Relaxed structures: P63/mmc Sm(0001) on R-3m PtCoO2(01-12)

6 cells of Sm(0001) on 4 of PtCoO2(01-12), with [1-100] along [01-1-1]; the film is strained by +3.4% and −2.1% in the plane and −0.4% along its normal. The learned potential PET-MAD placed the film on the substrate, for up to three pairs of terminations. DFT then relaxed up to 6 Å on each side of the interface, with the rest of the substrate held and the rest of the film rigid, and the same atoms of each slab alone.

The interface (Co20O40Pt20Sm24), relaxed in r2SCAN+rVV10:
104
Lattice="0 6.1582 0 -11.2614 0 0 0 0 34.56" pbc="T T F"
O -9.852 2.413 6.902
O -7.036 2.413 6.902
O -4.221 2.413 6.902
O -1.406 2.413 6.902
Co -11.259 3.49 7.413
Co -8.443 3.49 7.413
Co -5.628 3.49 7.413
Co -2.812 3.49 7.413
Pt -9.852 0.534 7.457
Pt -7.037 0.534 7.457
Pt -4.222 0.534 7.457
Pt -1.406 0.534 7.457
O -9.851 4.723 7.869
O -7.036 4.723 7.869
O -4.221 4.723 7.869
O -1.405 4.723 7.869
O -8.445 3.092 9.218
O -5.63 3.092 9.218
O -2.815 3.092 9.218
O 0.001 3.092 9.218
Co -9.854 4.237 9.717
Co -7.038 4.237 9.717
Co -4.223 4.237 9.717
Co -1.407 4.237 9.717
Pt -8.447 1.155 9.761
Pt -5.632 1.155 9.761
Pt -2.816 1.155 9.761
Pt -0.001 1.155 9.761
O -8.446 5.376 10.255
O -5.63 5.376 10.255
O -2.815 5.376 10.255
O 0 5.376 10.255
O -9.853 3.728 11.545
O -7.037 3.728 11.545
O -4.222 3.728 11.545
O -1.407 3.728 11.545
Pt -9.854 1.792 12.068
Pt -7.038 1.792 12.068
Pt -4.223 1.792 12.068
Pt -1.408 1.792 12.068
Co -8.446 4.871 12.068
Co -5.631 4.871 12.068
Co -2.815 4.871 12.068
Co 0 4.871 12.068
O -9.849 6.024 12.578
O -7.034 6.021 12.612
O -4.228 6.021 12.612
O -1.412 6.024 12.578
O -8.439 4.381 13.895
O -5.631 4.363 13.91
O -2.822 4.381 13.895
O 0 4.398 13.882
Pt 0 2.454 14.34
Pt -8.424 2.436 14.37
Pt -5.631 2.419 14.413
Pt -2.837 2.436 14.37
Co -9.851 5.553 14.405
Co -1.41 5.554 14.404
Co -7.032 5.527 14.454
Co -4.23 5.526 14.454
O 0 0.55 14.839
O -8.426 0.528 14.904
O -2.836 0.528 14.904
O -5.63 0.508 14.982
O -9.887 5.07 16.242
O -1.374 5.07 16.242
O -7.057 4.987 16.362
O -4.205 4.987 16.362
Pt -9.861 3.122 16.706
Pt -1.4 3.122 16.706
Co 0 0.065 16.836
Co -8.517 0.002 16.878
Co -2.744 0.002 16.878
Pt -7.06 2.975 16.863
Pt -4.201 2.975 16.863
Co -5.631 6.113 16.983
O -9.879 1.204 17.251
O -1.383 1.204 17.25
O -7.106 1.056 17.613
O -4.156 1.056 17.612
Sm 0 4.65 18.778
Sm -7.405 4.888 18.859
Sm -3.856 4.888 18.859
Sm -9.217 1.689 19.253
Sm -2.042 1.688 19.253
Sm -5.63 1.782 19.259
Sm -9.394 5.689 22.11
Sm -5.632 5.713 22.109
Sm -1.87 5.689 22.11
Sm -7.511 2.656 22.237
Sm -3.752 2.656 22.237
Sm 0 2.698 22.177
Sm -9.385 1.677 25.064
Sm -5.631 1.677 25.064
Sm -1.877 1.677 25.064
Sm -7.508 4.756 25.064
Sm -3.754 4.756 25.064
Sm 0 4.756 25.064
Sm -7.514 0.722 27.83
Sm -3.76 0.722 27.83
Sm -0.006 0.722 27.83
Sm -9.391 3.801 27.83
Sm -5.637 3.801 27.83
Sm -1.883 3.801 27.83

The strained slab of P63/mmc Sm(0001) alone (Sm24), relaxed in r2SCAN+rVV10:
24
Lattice="0 6.1582 0 -11.2614 0 0 0 0 21.6" pbc="T T F"
Sm -9.388 1.694 6.496
Sm -5.634 1.693 6.499
Sm -1.88 1.693 6.502
Sm -7.511 4.773 6.499
Sm -3.758 4.772 6.497
Sm -0.003 4.772 6.498
Sm -7.511 2.65 9.284
Sm -0.002 2.65 9.284
Sm -3.757 2.65 9.284
Sm -9.387 5.73 9.284
Sm -5.633 5.729 9.285
Sm -1.88 5.729 9.284
Sm -9.38 1.708 12.245
Sm -5.626 1.708 12.245
Sm -1.873 1.708 12.245
Sm -11.257 4.787 12.245
Sm -7.503 4.787 12.245
Sm -3.749 4.787 12.245
Sm -7.509 0.753 15.011
Sm -3.755 0.753 15.011
Sm -0.001 0.753 15.011
Sm -9.386 3.832 15.011
Sm -5.632 3.832 15.011
Sm -1.878 3.832 15.011
